Relaxed surfaces of Cs2NaSbF6 (Fm-3m)

Miller indices refer to the conventional cell with roughly a = 9.1 Å. A slab's termination, or an adsorbate's site, needn't be the most stable one. Unless it was free, the lattice is the bulk crystal's, which may come from another functional.

A (100) slab (6 Cs, 18 F, 3 Na and 3 Sb atoms), relaxed in r2SCAN+rVV10 with the first 10 atoms held:
30
Lattice="6.3631 0 0 0 6.3631 0 0 0 27.6746" pbc="T T F"
Cs 3.182 0 12.735
Cs 0 3.182 12.735
F 3.182 3.182 12.689
F 0 0 12.781
Sb 0 0 14.985
F 1.558 1.558 14.985
F 4.805 1.558 14.985
Na 3.182 3.182 14.985
F 1.558 4.805 14.985
F 4.805 4.805 14.985
F 0 0 8.124
Cs 3.182 0 8.259
Cs 0 3.182 8.259
F 3.182 3.182 8.295
Na 0 0 10.356
F 1.627 1.627 10.43
F 4.736 1.627 10.43
F 1.627 4.736 10.43
F 4.736 4.736 10.43
Sb 3.182 3.182 10.473
F 0 0 17.173
Cs 3.182 0 17.257
Cs 0 3.182 17.257
F 3.182 3.182 17.682
F 1.718 1.718 19.282
F 4.645 1.718 19.282
F 1.718 4.645 19.282
F 4.645 4.645 19.282
Na 0 0 19.383
Sb 3.182 3.182 19.683

A (210) slab (12 Cs, 36 F, 6 Na and 6 Sb atoms), relaxed in r2SCAN+rVV10:
60
Lattice="8.9988 0 0 -4.4994 10.061 0 0 0 28.4532" pbc="T T F"
Cs 1.94 9.164 8.354
F -0.128 4.071 8.488
Sb -0.096 5.99 9.106
F 1.963 5.74 9.28
F 4.717 0.969 9.363
Na 4.493 5.928 9.406
F -0.117 0.637 9.473
F -2.181 5.822 9.525
Cs 2.267 2.548 9.795
F 3.856 7.859 9.905
Cs 6.809 2.736 10.108
F 0.077 7.698 10.428
F 4.411 4.32 10.83
F -0.046 5.108 10.873
Sb 4.579 9.708 11.252
F 2.487 9.922 11.348
Na 0.004 9.956 11.271
F 2.292 0.089 11.421
F 0.002 1.567 11.961
F 4.542 2.123 12.382
Cs 2.212 6.948 12.369
Cs -2.148 6.995 12.442
F 2.369 3.691 12.867
Na 0.026 3.82 12.995
F 6.614 3.791 12.969
Sb 4.455 4.012 12.982
F 4.409 9.251 13.455
F 0.064 8.981 13.569
F 0.008 5.795 13.945
Cs 2.222 0.986 14.231
Cs 6.777 1.027 14.222
F 4.491 6.278 14.509
F 4.436 3.092 14.884
F 0.091 2.822 14.998
Sb 0.044 8.061 15.471
F -2.114 8.283 15.484
Na 4.473 8.253 15.459
F 2.13 8.383 15.586
Cs 6.647 5.078 16.011
Cs 2.288 5.125 16.084
F -0.043 9.95 16.072
F -0.002 0.446 16.493
F 6.706 1.923 17.032
F 2.012 2.151 17.105
Na 4.495 2.117 17.182
Sb -0.079 2.365 17.202
F 4.545 6.965 17.58
F 0.089 7.753 17.623
F 4.423 4.375 18.025
Cs -2.31 9.337 18.346
F 0.643 4.214 18.548
Cs 2.232 9.526 18.658
F -2.318 6.251 18.928
F 0.117 1.375 18.98
Na 0.006 6.145 19.047
F 4.282 1.043 19.09
F 2.536 6.333 19.173
Sb 4.596 6.083 19.348
F 4.627 8.002 19.965
Cs 2.559 2.909 20.099

A (311) slab (16 Cs, 48 F, 8 Na and 8 Sb atoms), relaxed in r2SCAN+rVV10 with the first 30 atoms held:
80
Lattice="11.0212 0 0 3.6737 12.1844 0 0 0 27.233" pbc="T T F"
F 10.122 1.899 11.595
F 11.059 5.007 11.595
F 11.958 7.991 11.595
F 12.896 11.099 11.595
Sb 0 0 12.26
Sb 1.837 6.092 12.26
F 1.799 1.085 12.924
Cs 7.347 1.108 12.938
F 2.737 4.193 12.924
F 3.636 7.177 12.924
Cs 9.184 7.2 12.938
F 4.573 10.286 12.924
F 8.247 4.159 12.98
F 10.084 10.252 12.98
Na 3.674 2.215 13.616
Na 5.511 8.308 13.616
F 4.611 0.237 14.309
F 10.122 0.271 14.253
F 5.548 3.346 14.309
Cs 11.021 3.323 14.295
F 6.448 6.329 14.309
F 11.958 6.363 14.253
F 7.385 9.438 14.309
Cs 12.858 9.415 14.295
Sb 7.347 4.431 14.973
Sb 9.184 10.523 14.973
F 8.247 2.532 15.638
F 9.147 5.516 15.638
F 10.084 8.624 15.638
F 10.984 11.608 15.638
Na 4.038 5.417 8.555
Cs 9.167 0.365 8.905
F 10.415 3.772 8.904
Cs 10.939 6.633 8.944
F 12.14 9.694 8.952
F 4.572 3.468 9.141
F 3.799 0.764 9.222
F 5.532 6.775 9.156
F 6.383 9.459 9.243
Sb 5.596 1.637 9.375
Sb 7.394 7.738 9.394
Cs 1.676 2.721 10.136
F 2.589 5.868 10.063
Cs 3.558 8.971 10.173
F 7.199 2.669 10.316
F 8.156 5.988 10.339
F 8.96 8.738 10.336
F 4.4 11.953 10.252
F 10.008 12.119 10.319
Na 9.185 3.87 10.724
Na 10.979 9.974 10.807
F 4.885 1.936 11.219
F 6.641 7.882 11.239
Cs 7.322 11.095 11.526
Cs 5.59 4.951 11.639
Cs 3.594 5.572 15.594
Cs 5.536 11.613 15.707
F 2.543 2.641 15.994
F 4.299 8.587 16.014
Na 9.226 0.549 16.426
Na 11.021 6.653 16.509
F 11.245 1.785 16.897
F 12.05 4.535 16.894
F 13.007 7.854 16.917
F 13.872 10.588 16.914
F 8.458 10.754 16.98
Cs 5.627 1.552 17.06
Cs 7.508 7.802 17.097
F 6.595 4.655 17.17
Sb 1.79 2.785 17.839
Sb 3.588 8.886 17.858
F 2.801 1.063 17.99
F 5.385 9.759 18.011
F 3.652 3.748 18.077
F 4.613 7.055 18.092
F 8.066 0.829 18.281
Cs 9.266 3.89 18.289
F 9.791 6.751 18.329
Cs 11.039 10.158 18.328
Na 5.146 5.106 18.678

A (111) slab (12 Cs, 36 F, 6 Na and 6 Sb atoms), relaxed in r2SCAN+rVV10:
60
Lattice="6.3631 0 0 0 11.0212 0 0 0 31.9664" pbc="T T F"
Na 0 4.32 8.249
F 1.682 5.462 8.878
F 4.681 5.462 8.878
F 0 2.533 9.263
Cs 0 7.859 9.336
F 3.182 7.505 9.718
Cs 3.182 1.856 9.759
F 1.454 10.338 9.825
F 4.909 10.338 9.825
Sb 3.182 5.677 10.405
Sb 0 0.305 10.904
F 1.672 6.506 11.703
F 4.691 6.506 11.703
F 0 9.584 11.933
F 3.182 3.555 12.144
Cs 0 3.762 12.11
Cs 3.182 9.259 12.119
F 1.569 0.738 12.337
F 4.794 0.738 12.337
Na 0 7.407 13.264
Na 3.182 1.826 13.512
Cs 3.182 5.465 14.484
F 0 5.461 14.592
F 1.625 8.326 14.629
F 4.738 8.326 14.629
Cs 0 0.016 14.824
F 1.549 2.761 14.763
F 4.814 2.761 14.763
F 3.182 0.034 14.899
Sb 0 3.674 15.983
Sb 3.182 9.184 15.983
Cs 0 7.331 17.143
F 3.182 7.313 17.068
F 1.549 4.586 17.203
F 4.814 4.586 17.203
F 1.625 10.042 17.338
F 4.738 10.042 17.338
F 0 1.886 17.375
Cs 3.182 1.882 17.482
Na 3.182 5.521 18.454
Na 0 10.962 18.703
F 1.569 6.61 19.629
F 4.794 6.61 19.629
F 3.182 3.793 19.823
Cs 3.182 9.11 19.848
Cs 0 3.586 19.856
F 0 8.785 20.034
F 1.672 0.841 20.264
F 4.691 0.841 20.264
Sb 0 7.042 21.063
Sb 3.182 1.671 21.561
F 1.454 8.031 22.141
F 4.909 8.031 22.141
Cs 3.182 5.492 22.208
F 3.182 10.863 22.248
Cs 0 10.51 22.63
F 0 4.815 22.703
F 1.682 1.885 23.089
F 4.681 1.885 23.089
Na 0 3.028 23.717
